Relaxed crystal structures

Rb2O3 (I-43d), relaxed in PBE:
{"group": "I-43d", "cell": {"a": 9.388}, "sites": [["Rb", "16c", 0.0511, 0.0511, 0.0511], ["O", "24d", 0.3005, 0, 0.25]]}

Rb3CrO4 (I-42m), relaxed in PBE:
{"group": "I-42m", "cell": {"a": 6.816, "c": 7.451}, "sites": [["Cr", "2a", 0, 0, 0], ["Rb", "2b", 0, 0, 0.5], ["Rb", "4d", 0, 0.5, 0.25], ["O", "8i", 0.1484, 0.1484, 0.1278]]}

RbFeO2 (I-42d), relaxed in PBE:
{"group": "I-42d", "cell": {"a": 5.807, "c": 8.189}, "sites": [["Fe", "4a", 0, 0, 0], ["Rb", "4b", 0, 0, 0.5], ["O", "8d", 0.0965, 0.25, 0.125]]}

Rb2CoCrO4 (I-4), relaxed in PBE:
{"group": "I-4", "cell": {"a": 5.91, "c": 7.608}, "sites": [["Co", "2a", 0, 0, 0], ["Cr", "2c", 0, 0.5, 0.25], ["Rb", "2b", 0, 0, 0.5], ["Rb", "2d", 0, 0.5, 0.75], ["O", "8g", 0.1007, 0.2717, 0.1198]]}

RbMnO2 (I-42d), relaxed in PBE:
{"group": "I-42d", "cell": {"a": 6.004, "c": 7.543}, "sites": [["Mn", "4a", 0, 0, 0], ["Rb", "4b", 0, 0, 0.5], ["O", "8d", 0.1005, 0.25, 0.125]]}

RbMnO2 (Pnma), relaxed in PBE:
{"group": "Pnma", "cell": {"a": 6.363, "b": 6.123, "c": 7.293}, "sites": [["Rb", "4c", 0.1236, 0.25, 0.368], ["Mn", "4c", 0.0554, 0.25, 0.8621], ["O", "4a", 0, 0, 0], ["O", "4c", 0.3481, 0.25, 0.8176]]}

Rb3FeO4 (I-42m), relaxed in PBE:
{"group": "I-42m", "cell": {"a": 6.87, "c": 7.464}, "sites": [["Fe", "2a", 0, 0, 0], ["Rb", "2b", 0, 0, 0.5], ["Rb", "4d", 0, 0.5, 0.25], ["O", "8i", 0.1366, 0.1366, 0.1485]]}

Rb2BeMnO4 (C2), relaxed in PBE:
{"group": "C2", "cell": {"a": 7.947, "b": 7.491, "c": 7.958, "beta": 89.98}, "sites": [["Mn", "2a", 0, -0.002, 0], ["Mn", "2b", 0, 0.5088, 0.5], ["Be", "4c", 0.751, 0.7534, 0.2544], ["Rb", "4c", 0.7585, 0.2534, 0.2501], ["Rb", "2a", 0, 0.5074, 0], ["Rb", "2b", 0, -0.001, 0.5], ["O", "4c", 0.1592, 0.1263, 0.1093], ["O", "4c", 0.9106, 0.8714, 0.167], ["O", "4c", 0.8917, 0.387, 0.6625], ["O", "4c", 0.1698, 0.6296, 0.5893]]}

Rb2LiFeO4 (C2), relaxed in PBE:
{"group": "C2", "cell": {"a": 8.309, "b": 7.664, "c": 8.361, "beta": 89.97}, "sites": [["Fe", "2a", 0, -0.006, 0], ["Fe", "2b", 0, 0.5124, 0.5], ["Li", "4c", 0.7516, 0.753, 0.2561], ["Rb", "4c", 0.7638, 0.2522, 0.2463], ["Rb", "2a", 0, 0.515, 0], ["Rb", "2b", 0, -0.0086, 0.5], ["O", "4c", 0.159, 0.1119, 0.0785], ["O", "4c", 0.9471, 0.8729, 0.1655], ["O", "4c", 0.9256, 0.398, 0.6623], ["O", "4c", 0.1683, 0.6315, 0.5491]]}

Rb2AlCrO4 (C2), relaxed in PBE:
{"group": "C2", "cell": {"a": 8.245, "b": 7.625, "c": 8.398, "beta": 89.98}, "sites": [["Cr", "2a", 0, -0.006, 0], ["Cr", "2b", 0, 0.5124, 0.5], ["Al", "4c", 0.7524, 0.7544, 0.2551], ["Rb", "4c", 0.7599, 0.2514, 0.2493], ["Rb", "2a", 0, 0.5094, 0], ["Rb", "2b", 0, -0.0063, 0.5], ["O", "4c", 0.17, 0.1169, 0.1032], ["O", "4c", 0.9259, 0.8693, 0.179], ["O", "4c", 0.9002, 0.4024, 0.68], ["O", "4c", 0.1834, 0.6293, 0.5753]]}

Rb2NiO2 (I4/mmm), relaxed in PBE:
{"group": "I4/mmm", "cell": {"a": 4.248, "c": 13.156}, "sites": [["Ni", "2a", 0, 0, 0], ["O", "4e", 0, 0, 0.1292], ["Rb", "4e", 0, 0, 0.3499]]}
